Relaxed structures from a DFT study of an adlayer of atomic I on Co(0001)

They can include metastable forms and reference structures, such as a clean host or a free molecule. Learned potentials proposed many of the starting structures, and made any amorphous part.

A slab (Co64I5, net moment 104.5 μB), relaxed in rev-vdW-DF2 with the first 32 atoms held:
69
Lattice="9.913 0 0 -4.9565 8.5849 0 0 0 22.5" pbc="T T F"
Co 0 1.431 6
Co 2.478 1.431 6
Co 4.957 1.431 6
Co 7.435 1.431 6
Co -1.239 3.577 6
Co 1.239 3.577 6
Co 3.717 3.577 6
Co 6.196 3.577 6
Co -2.478 5.723 6
Co 0 5.723 6
Co 2.478 5.723 6
Co 4.957 5.723 6
Co -3.717 7.87 6
Co -1.239 7.87 6
Co 1.239 7.87 6
Co 3.717 7.87 6
Co 1.239 0.715 8.001
Co 3.717 0.715 8.001
Co 6.196 0.715 8.001
Co 8.674 0.715 8.001
Co 0 2.862 8.001
Co 2.478 2.862 8.001
Co 4.957 2.862 8.001
Co 7.435 2.862 8.001
Co -1.239 5.008 8.001
Co 1.239 5.008 8.001
Co 3.717 5.008 8.001
Co 6.196 5.008 8.001
Co -2.478 7.154 8.001
Co 0 7.154 8.001
Co 2.478 7.154 8.001
Co 4.957 7.154 8.001
Co 0 1.436 10.019
Co 2.485 1.438 10.027
Co -1.239 3.577 10.039
Co 1.246 3.572 10.045
Co 3.725 3.573 10.044
Co 6.192 3.58 10.038
Co -2.473 5.721 10.041
Co 0 5.719 10.023
Co 2.478 5.721 10.023
Co 4.96 5.723 10.042
Co -3.716 7.863 10.031
Co -1.242 7.872 10.012
Co 1.246 7.878 10.041
Co 3.723 7.868 10.034
Co 4.965 1.427 10.056
Co 7.425 1.43 10.056
Co 1.245 0.727 11.937
Co -0.009 7.143 11.935
Co 3.691 0.697 11.966
Co 8.7 0.723 11.961
Co 0.004 2.846 11.985
Co 2.468 2.861 12.005
Co 4.978 2.859 11.995
Co 7.431 2.876 11.982
Co -1.225 5.013 11.992
Co 1.231 5.027 11.971
Co 3.73 5.002 11.969
Co 6.189 5.013 11.995
Co 2.476 7.133 11.96
Co -2.454 7.165 11.969
Co 4.963 7.168 11.997
Co 6.207 0.695 12.091
I 4.598 1.414 14.219
I -1.255 3.525 14.201
I 2.461 4.488 14.191
I -3.582 6.564 14.202
I 2.929 8.339 14.196

A slab (Co64I5, net moment 104.5 μB), relaxed in rev-vdW-DF2 with the first 32 atoms held:
69
Lattice="9.913 0 0 -4.9565 8.5849 0 0 0 22.5" pbc="T T F"
Co 0 1.431 6
Co 2.478 1.431 6
Co 4.957 1.431 6
Co 7.435 1.431 6
Co -1.239 3.577 6
Co 1.239 3.577 6
Co 3.717 3.577 6
Co 6.196 3.577 6
Co -2.478 5.723 6
Co 0 5.723 6
Co 2.478 5.723 6
Co 4.957 5.723 6
Co -3.717 7.87 6
Co -1.239 7.87 6
Co 1.239 7.87 6
Co 3.717 7.87 6
Co 1.239 0.715 8.001
Co 3.717 0.715 8.001
Co 6.196 0.715 8.001
Co 8.674 0.715 8.001
Co 0 2.862 8.001
Co 2.478 2.862 8.001
Co 4.957 2.862 8.001
Co 7.435 2.862 8.001
Co -1.239 5.008 8.001
Co 1.239 5.008 8.001
Co 3.717 5.008 8.001
Co 6.196 5.008 8.001
Co -2.478 7.154 8.001
Co 0 7.154 8.001
Co 2.478 7.154 8.001
Co 4.957 7.154 8.001
Co -0.001 1.429 10.007
Co 2.492 1.43 10.046
Co 7.434 1.427 10.025
Co -1.236 3.584 10.035
Co 1.241 3.579 10.029
Co 3.717 3.587 10.046
Co 6.194 3.579 10.029
Co -2.473 5.718 10.038
Co 0.005 5.723 10.046
Co 4.957 5.722 10.043
Co -3.717 7.865 10.014
Co -1.242 7.874 10.048
Co 1.242 7.865 10.036
Co 3.717 7.869 10.033
Co 4.947 1.423 10.054
Co 2.475 5.727 10.055
Co 1.229 0.712 11.932
Co 0.004 2.824 11.947
Co 6.205 0.731 11.969
Co 8.694 0.725 11.964
Co 2.468 2.877 11.972
Co 4.977 2.865 11.972
Co 7.43 2.864 11.95
Co -1.242 4.986 12.007
Co 1.243 5.006 12.003
Co 3.717 5.031 12.015
Co 6.204 4.997 11.99
Co -2.496 7.151 11.966
Co 0.014 7.158 11.97
Co 2.468 7.168 12.004
Co 4.966 7.178 11.961
Co 3.705 0.72 12.096
I 7.474 0.282 14.206
I 3.724 2.465 14.201
I 0.032 3.963 14.205
I 5.091 5.896 14.199
I -1.272 7.453 14.212

A slab (Co64I5, net moment 104.5 μB), relaxed in rev-vdW-DF2 with the first 32 atoms held:
69
Lattice="9.913 0 0 -4.9565 8.5849 0 0 0 22.5" pbc="T T F"
Co 0 1.431 6
Co 2.478 1.431 6
Co 4.957 1.431 6
Co 7.435 1.431 6
Co -1.239 3.577 6
Co 1.239 3.577 6
Co 3.717 3.577 6
Co 6.196 3.577 6
Co -2.478 5.723 6
Co 0 5.723 6
Co 2.478 5.723 6
Co 4.957 5.723 6
Co -3.717 7.87 6
Co -1.239 7.87 6
Co 1.239 7.87 6
Co 3.717 7.87 6
Co 1.239 0.715 8.001
Co 3.717 0.715 8.001
Co 6.196 0.715 8.001
Co 8.674 0.715 8.001
Co 0 2.862 8.001
Co 2.478 2.862 8.001
Co 4.957 2.862 8.001
Co 7.435 2.862 8.001
Co -1.239 5.008 8.001
Co 1.239 5.008 8.001
Co 3.717 5.008 8.001
Co 6.196 5.008 8.001
Co -2.478 7.154 8.001
Co 0 7.154 8.001
Co 2.478 7.154 8.001
Co 4.957 7.154 8.001
Co 2.477 1.427 10.024
Co 4.956 1.429 10.006
Co 7.449 1.431 10.046
Co -1.239 3.587 10.045
Co 1.238 3.58 10.029
Co 3.721 3.585 10.034
Co 6.199 3.579 10.028
Co 0 5.722 10.042
Co 2.484 5.719 10.037
Co 4.962 5.724 10.045
Co -3.715 7.866 10.035
Co -1.239 7.87 10.032
Co 1.241 7.865 10.013
Co 3.715 7.875 10.048
Co -0.009 1.424 10.054
Co -2.481 5.727 10.055
Co 6.186 0.713 11.93
Co 4.962 2.824 11.945
Co 2.475 2.864 11.95
Co 1.249 0.731 11.969
Co 3.738 0.725 11.962
Co 0.021 2.865 11.972
Co 7.426 2.877 11.973
Co -1.24 5.031 12.014
Co 1.247 4.997 11.988
Co 3.715 4.987 12.006
Co 6.199 5.006 12.002
Co -2.488 7.169 12.002
Co 0.01 7.177 11.96
Co 2.461 7.151 11.966
Co 4.97 7.157 11.968
Co 8.662 0.72 12.096
I 2.519 0.284 14.206
I -1.231 2.46 14.203
I 4.986 3.96 14.205
I 0.136 5.894 14.2
I 3.687 7.449 14.21

A slab (Co64I5, net moment 104.6 μB), relaxed in rev-vdW-DF2 with the first 32 atoms held:
69
Lattice="9.913 0 0 -4.9565 8.5849 0 0 0 22.5" pbc="T T F"
Co 0 1.431 6
Co 2.478 1.431 6
Co 4.957 1.431 6
Co 7.435 1.431 6
Co -1.239 3.577 6
Co 1.239 3.577 6
Co 3.717 3.577 6
Co 6.196 3.577 6
Co -2.478 5.723 6
Co 0 5.723 6
Co 2.478 5.723 6
Co 4.957 5.723 6
Co -3.717 7.87 6
Co -1.239 7.87 6
Co 1.239 7.87 6
Co 3.717 7.87 6
Co 1.239 0.715 8.001
Co 3.717 0.715 8.001
Co 6.196 0.715 8.001
Co 8.674 0.715 8.001
Co 0 2.862 8.001
Co 2.478 2.862 8.001
Co 4.957 2.862 8.001
Co 7.435 2.862 8.001
Co -1.239 5.008 8.001
Co 1.239 5.008 8.001
Co 3.717 5.008 8.001
Co 6.196 5.008 8.001
Co -2.478 7.154 8.001
Co 0 7.154 8.001
Co 2.478 7.154 8.001
Co 4.957 7.154 8.001
Co -0.002 1.432 10.043
Co 2.478 1.438 10.044
Co 4.947 1.431 10.028
Co 7.441 1.434 10.031
Co -1.24 3.582 10.041
Co 1.238 3.571 10.039
Co 6.196 3.572 10.013
Co -2.475 5.725 10.021
Co 0.001 5.722 10.039
Co 4.946 5.722 10.044
Co -3.716 7.869 10.025
Co -1.237 7.875 10.046
Co 1.235 7.864 10.02
Co 3.715 7.875 10.034
Co 3.718 3.584 10.057
Co 2.485 5.714 10.057
Co 6.184 0.714 11.937
Co 6.211 5.004 11.935
Co 1.239 0.729 11.97
Co 3.724 0.704 12.005
Co 8.658 0.712 11.996
Co 4.987 2.847 11.966
Co 0.001 2.852 11.994
Co 2.472 2.882 11.995
Co 7.415 2.878 11.97
Co -1.25 5.021 11.99
Co 1.229 4.996 11.983
Co -2.493 7.137 11.971
Co 0.014 7.164 11.986
Co 2.461 7.17 11.966
Co 4.975 7.161 11.964
Co 3.731 5.024 12.088
I 8.504 2.202 14.199
I 3.922 3.27 14.221
I 0.045 5.731 14.203
I 3.703 6.955 14.204
I -2.635 8.474 14.193

A slab (Co64I6, net moment 105 μB), relaxed in rev-vdW-DF2 with the first 32 atoms held:
70
Lattice="9.913 0 0 -4.9565 8.5849 0 0 0 22.5" pbc="T T F"
Co 0 1.431 6
Co 2.478 1.431 6
Co 4.957 1.431 6
Co 7.435 1.431 6
Co -1.239 3.577 6
Co 1.239 3.577 6
Co 3.717 3.577 6
Co 6.196 3.577 6
Co -2.478 5.723 6
Co 0 5.723 6
Co 2.478 5.723 6
Co 4.957 5.723 6
Co -3.717 7.87 6
Co -1.239 7.87 6
Co 1.239 7.87 6
Co 3.717 7.87 6
Co 1.239 0.715 8.001
Co 3.717 0.715 8.001
Co 6.196 0.715 8.001
Co 8.674 0.715 8.001
Co 0 2.862 8.001
Co 2.478 2.862 8.001
Co 4.957 2.862 8.001
Co 7.435 2.862 8.001
Co -1.239 5.008 8.001
Co 1.239 5.008 8.001
Co 3.717 5.008 8.001
Co 6.196 5.008 8.001
Co -2.478 7.154 8.001
Co 0 7.154 8.001
Co 2.478 7.154 8.001
Co 4.957 7.154 8.001
Co -0.01 1.426 10.023
Co 2.485 1.426 10.021
Co 4.949 1.432 10.045
Co 7.446 1.427 10.049
Co -1.249 3.583 10.032
Co 1.24 3.585 10.021
Co 3.726 3.581 10.033
Co 6.192 3.567 10.03
Co -2.47 5.727 10.029
Co 0.001 5.716 10.044
Co 2.468 5.715 10.047
Co 4.949 5.729 10.03
Co -3.719 7.859 10.034
Co -1.243 7.882 10.047
Co 1.238 7.868 9.99
Co 3.721 7.875 10.045
Co 1.23 0.727 11.928
Co 6.194 0.695 11.932
Co 2.473 2.848 11.925
Co 0.013 2.865 11.925
Co 6.194 5.008 11.937
Co 0.017 7.162 11.93
Co 2.462 7.164 11.932
Co 4.971 2.872 12.008
Co 7.434 2.887 11.993
Co -1.258 5.016 12.004
Co 3.739 4.996 11.99
Co -2.499 7.141 11.992
Co 4.958 7.137 12.007
Co 3.706 0.713 12.076
Co 8.676 0.726 12.083
Co 1.246 5 12.081
I 5.388 1.457 14.217
I -1.056 2.536 14.204
I 2.735 3.935 14.202
I -0.244 6.075 14.213
I 3.531 7.475 14.216
I -2.912 8.544 14.204

A slab (Co64I6, net moment 105 μB), relaxed in rev-vdW-DF2 with the first 32 atoms held:
70
Lattice="9.913 0 0 -4.9565 8.5849 0 0 0 22.5" pbc="T T F"
Co 0 1.431 6
Co 2.478 1.431 6
Co 4.957 1.431 6
Co 7.435 1.431 6
Co -1.239 3.577 6
Co 1.239 3.577 6
Co 3.717 3.577 6
Co 6.196 3.577 6
Co -2.478 5.723 6
Co 0 5.723 6
Co 2.478 5.723 6
Co 4.957 5.723 6
Co -3.717 7.87 6
Co -1.239 7.87 6
Co 1.239 7.87 6
Co 3.717 7.87 6
Co 1.239 0.715 8.001
Co 3.717 0.715 8.001
Co 6.196 0.715 8.001
Co 8.674 0.715 8.001
Co 0 2.862 8.001
Co 2.478 2.862 8.001
Co 4.957 2.862 8.001
Co 7.435 2.862 8.001
Co -1.239 5.008 8.001
Co 1.239 5.008 8.001
Co 3.717 5.008 8.001
Co 6.196 5.008 8.001
Co -2.478 7.154 8.001
Co 0 7.154 8.001
Co 2.478 7.154 8.001
Co 4.957 7.154 8.001
Co -0.01 1.437 10.033
Co 2.478 1.439 10.022
Co 4.965 1.435 10.034
Co 7.431 1.421 10.031
Co -1.231 3.581 10.029
Co 1.24 3.57 10.044
Co 3.707 3.569 10.048
Co 6.188 3.583 10.03
Co -2.48 5.713 10.035
Co -0.004 5.736 10.048
Co 2.477 5.722 9.991
Co 4.96 5.729 10.046
Co -3.727 7.865 10.024
Co -1.233 7.865 10.021
Co 1.232 7.87 10.046
Co 3.729 7.866 10.049
Co 1.252 0.719 11.927
Co 3.712 0.702 11.927
Co 7.434 2.862 11.937
Co 1.256 5.016 11.931
Co 3.701 5.018 11.933
Co 2.477 7.134 11.934
Co -2.488 7.166 11.929
Co 6.21 0.725 12.009
Co 8.673 0.741 11.994
Co 4.978 2.85 11.991
Co -0.018 2.87 12.006
Co -1.26 4.994 11.993
Co 6.197 4.991 12.009
Co 2.485 2.854 12.082
Co -0.011 7.152 12.078
Co 4.958 7.165 12.084
I 0.183 0.394 14.206
I 3.974 1.79 14.203
I 0.995 3.93 14.215
I 4.768 5.332 14.219
I -1.674 6.398 14.207
I 1.67 7.896 14.22

A slab (Co64I6, net moment 105 μB), relaxed in rev-vdW-DF2 with the first 32 atoms held:
70
Lattice="9.913 0 0 -4.9565 8.5849 0 0 0 22.5" pbc="T T F"
Co 0 1.431 6
Co 2.478 1.431 6
Co 4.957 1.431 6
Co 7.435 1.431 6
Co -1.239 3.577 6
Co 1.239 3.577 6
Co 3.717 3.577 6
Co 6.196 3.577 6
Co -2.478 5.723 6
Co 0 5.723 6
Co 2.478 5.723 6
Co 4.957 5.723 6
Co -3.717 7.87 6
Co -1.239 7.87 6
Co 1.239 7.87 6
Co 3.717 7.87 6
Co 1.239 0.715 8.001
Co 3.717 0.715 8.001
Co 6.196 0.715 8.001
Co 8.674 0.715 8.001
Co 0 2.862 8.001
Co 2.478 2.862 8.001
Co 4.957 2.862 8.001
Co 7.435 2.862 8.001
Co -1.239 5.008 8.001
Co 1.239 5.008 8.001
Co 3.717 5.008 8.001
Co 6.196 5.008 8.001
Co -2.478 7.154 8.001
Co 0 7.154 8.001
Co 2.478 7.154 8.001
Co 4.957 7.154 8.001
Co 2.482 1.436 10.01
Co 4.962 1.434 10.03
Co 7.436 1.422 10.034
Co 3.715 3.587 10.048
Co 6.197 3.577 10.008
Co -2.482 5.72 10.025
Co -0.006 5.724 10.025
Co 2.484 5.716 10.024
Co -3.722 7.866 10.026
Co -1.245 7.875 10.021
Co 1.234 7.874 10.014
Co 3.73 7.879 10.039
Co -0.002 1.441 10.053
Co -1.226 3.578 10.06
Co 1.233 3.566 10.053
Co 4.944 5.724 10.069
Co 1.27 0.716 11.939
Co 7.426 2.846 11.946
Co 1.243 5.021 11.942
Co -0.005 7.152 11.949
Co 2.465 7.178 11.916
Co 3.714 0.707 11.962
Co 6.198 0.726 11.99
Co 8.671 0.737 12.014
Co 2.495 2.851 11.977
Co 4.985 2.868 11.957
Co -1.257 5.01 12.009
Co 6.21 4.971 11.96
Co 4.961 7.147 12.033
Co -2.48 7.161 11.953
Co -0.004 2.876 12.116
Co 3.698 5.024 12.088
I 0.285 1.148 14.223
I 3.831 3.325 14.208
I 0.127 4.637 14.216
I -3.154 6.076 14.208
I -0.059 8.512 14.182
I 3.202 6.824 14.268

A slab (Co64I6, net moment 105 μB), relaxed in rev-vdW-DF2 with the first 32 atoms held:
70
Lattice="9.913 0 0 -4.9565 8.5849 0 0 0 22.5" pbc="T T F"
Co 0 1.431 6
Co 2.478 1.431 6
Co 4.957 1.431 6
Co 7.435 1.431 6
Co -1.239 3.577 6
Co 1.239 3.577 6
Co 3.717 3.577 6
Co 6.196 3.577 6
Co -2.478 5.723 6
Co 0 5.723 6
Co 2.478 5.723 6
Co 4.957 5.723 6
Co -3.717 7.87 6
Co -1.239 7.87 6
Co 1.239 7.87 6
Co 3.717 7.87 6
Co 1.239 0.715 8.001
Co 3.717 0.715 8.001
Co 6.196 0.715 8.001
Co 8.674 0.715 8.001
Co 0 2.862 8.001
Co 2.478 2.862 8.001
Co 4.957 2.862 8.001
Co 7.435 2.862 8.001
Co -1.239 5.008 8.001
Co 1.239 5.008 8.001
Co 3.717 5.008 8.001
Co 6.196 5.008 8.001
Co -2.478 7.154 8.001
Co 0 7.154 8.001
Co 2.478 7.154 8.001
Co 4.957 7.154 8.001
Co -0.001 1.43 9.991
Co 2.482 1.437 10.046
Co 4.955 1.421 10.035
Co 7.431 1.444 10.048
Co -1.247 3.578 10.046
Co 1.25 3.574 10.049
Co 3.708 3.573 10.023
Co 6.202 3.573 10.021
Co -2.471 5.728 10.034
Co -0.004 5.713 10.031
Co 2.468 5.73 10.033
Co 4.957 5.731 10.022
Co -3.728 7.862 10.048
Co -1.247 7.876 10.03
Co 1.247 7.874 10.03
Co 3.718 7.862 10.045
Co 1.222 0.726 11.934
Co 8.691 0.725 11.931
Co -0.002 2.843 11.935
Co 4.947 2.874 11.928
Co 3.73 5.011 11.926
Co 6.19 4.996 11.929
Co -0.002 7.156 11.937
Co 3.718 0.7 12.008
Co 6.175 0.703 11.995
Co -1.225 5.019 12.008
Co 1.237 5.033 11.993
Co -2.457 7.143 11.992
Co 2.459 7.162 12.007
Co 2.479 2.873 12.086
Co 7.425 2.861 12.077
Co 4.962 7.147 12.082
I 2.291 1.048 14.218
I 5.761 2.113 14.207
I -0.81 3.611 14.219
I 2.658 4.696 14.205
I -3.464 6.09 14.205
I 3.471 8.23 14.216

A slab (Co64I7, net moment 105.4 μB), relaxed in rev-vdW-DF2 with the first 32 atoms held:
71
Lattice="9.913 0 0 -4.9565 8.5849 0 0 0 22.5" pbc="T T F"
Co 0 1.431 6
Co 2.478 1.431 6
Co 4.957 1.431 6
Co 7.435 1.431 6
Co -1.239 3.577 6
Co 1.239 3.577 6
Co 3.717 3.577 6
Co 6.196 3.577 6
Co -2.478 5.723 6
Co 0 5.723 6
Co 2.478 5.723 6
Co 4.957 5.723 6
Co -3.717 7.87 6
Co -1.239 7.87 6
Co 1.239 7.87 6
Co 3.717 7.87 6
Co 1.239 0.715 8.001
Co 3.717 0.715 8.001
Co 6.196 0.715 8.001
Co 8.674 0.715 8.001
Co 0 2.862 8.001
Co 2.478 2.862 8.001
Co 4.957 2.862 8.001
Co 7.435 2.862 8.001
Co -1.239 5.008 8.001
Co 1.239 5.008 8.001
Co 3.717 5.008 8.001
Co 6.196 5.008 8.001
Co -2.478 7.154 8.001
Co 0 7.154 8.001
Co 2.478 7.154 8.001
Co 4.957 7.154 8.001
Co 4.942 1.433 10.04
Co 7.437 1.433 9.996
Co -1.236 3.566 10.04
Co 1.224 3.575 10.028
Co 3.715 3.572 9.996
Co 6.194 3.578 10.038
Co -2.484 5.725 9.997
Co -0.004 5.726 10.015
Co 2.476 5.719 10.016
Co 4.963 5.734 10.039
Co -1.235 7.882 10.028
Co 1.241 7.871 10.016
Co 3.723 7.859 10.026
Co 0.025 1.433 10.079
Co 2.464 1.406 10.081
Co -3.733 7.892 10.08
Co 6.219 0.719 11.927
Co 8.654 0.701 11.912
Co 2.474 2.884 11.913
Co -1.255 5.027 11.929
Co 3.707 4.986 11.928
Co -2.457 7.146 11.913
Co 7.422 2.85 11.974
Co 4.951 2.88 11.974
Co 1.234 5.013 11.962
Co 6.211 5.004 11.976
Co 2.475 7.149 11.963
Co 0.006 7.154 11.959
Co 3.741 0.726 12.071
Co -0.022 2.878 12.066
Co 4.952 7.129 12.059
Co 1.236 0.715 12.37
I 6.192 3.572 14.213
I -0.117 4.779 14.199
I 3.341 6.085 14.199
I 0.485 8.432 14.194
I 9.116 1.251 14.286
I 2.728 2.2 14.286
I -3.171 7.258 14.286

A slab (Co64I7, net moment 105.2 μB), relaxed in rev-vdW-DF2 with the first 32 atoms held:
71
Lattice="9.913 0 0 -4.9565 8.5849 0 0 0 22.5" pbc="T T F"
Co 0 1.431 6
Co 2.478 1.431 6
Co 4.957 1.431 6
Co 7.435 1.431 6
Co -1.239 3.577 6
Co 1.239 3.577 6
Co 3.717 3.577 6
Co 6.196 3.577 6
Co -2.478 5.723 6
Co 0 5.723 6
Co 2.478 5.723 6
Co 4.957 5.723 6
Co -3.717 7.87 6
Co -1.239 7.87 6
Co 1.239 7.87 6
Co 3.717 7.87 6
Co 1.239 0.715 8.001
Co 3.717 0.715 8.001
Co 6.196 0.715 8.001
Co 8.674 0.715 8.001
Co 0 2.862 8.001
Co 2.478 2.862 8.001
Co 4.957 2.862 8.001
Co 7.435 2.862 8.001
Co -1.239 5.008 8.001
Co 1.239 5.008 8.001
Co 3.717 5.008 8.001
Co 6.196 5.008 8.001
Co -2.478 7.154 8.001
Co 0 7.154 8.001
Co 2.478 7.154 8.001
Co 4.957 7.154 8.001
Co 0.003 1.434 10.041
Co 2.476 1.418 10.027
Co 4.95 1.444 10.043
Co 7.433 1.43 9.983
Co -1.227 3.575 10.043
Co 1.228 3.572 10.021
Co 3.724 3.571 10.018
Co 6.19 3.579 10.042
Co -2.481 5.729 10.044
Co -0.012 5.731 10.027
Co 2.478 5.733 10.019
Co 4.967 5.729 10.027
Co -3.713 7.866 10.043
Co -1.245 7.867 10.043
Co 1.238 7.864 10.041
Co 3.707 7.859 10.043
Co 6.209 0.729 11.921
Co 8.654 0.722 11.921
Co 7.438 2.842 11.923
Co 2.462 2.871 11.921
Co 1.254 5.017 11.918
Co 3.717 4.989 11.918
Co 1.227 0.713 11.996
Co 3.702 0.716 11.986
Co -1.231 5.019 11.985
Co 6.204 4.999 11.998
Co 4.961 7.141 11.985
Co -2.479 7.154 12.024
Co 0.002 7.165 11.997
Co 0 2.874 12.099
Co 4.944 2.857 12.093
Co 2.488 7.146 12.098
I -0.252 1.097 14.208
I 3.307 2.19 14.2
I 6.607 3.523 14.211
I 0.249 4.623 14.197
I 3.884 6.058 14.196
I 1.082 8.25 14.206
I -2.474 7.152 14.545
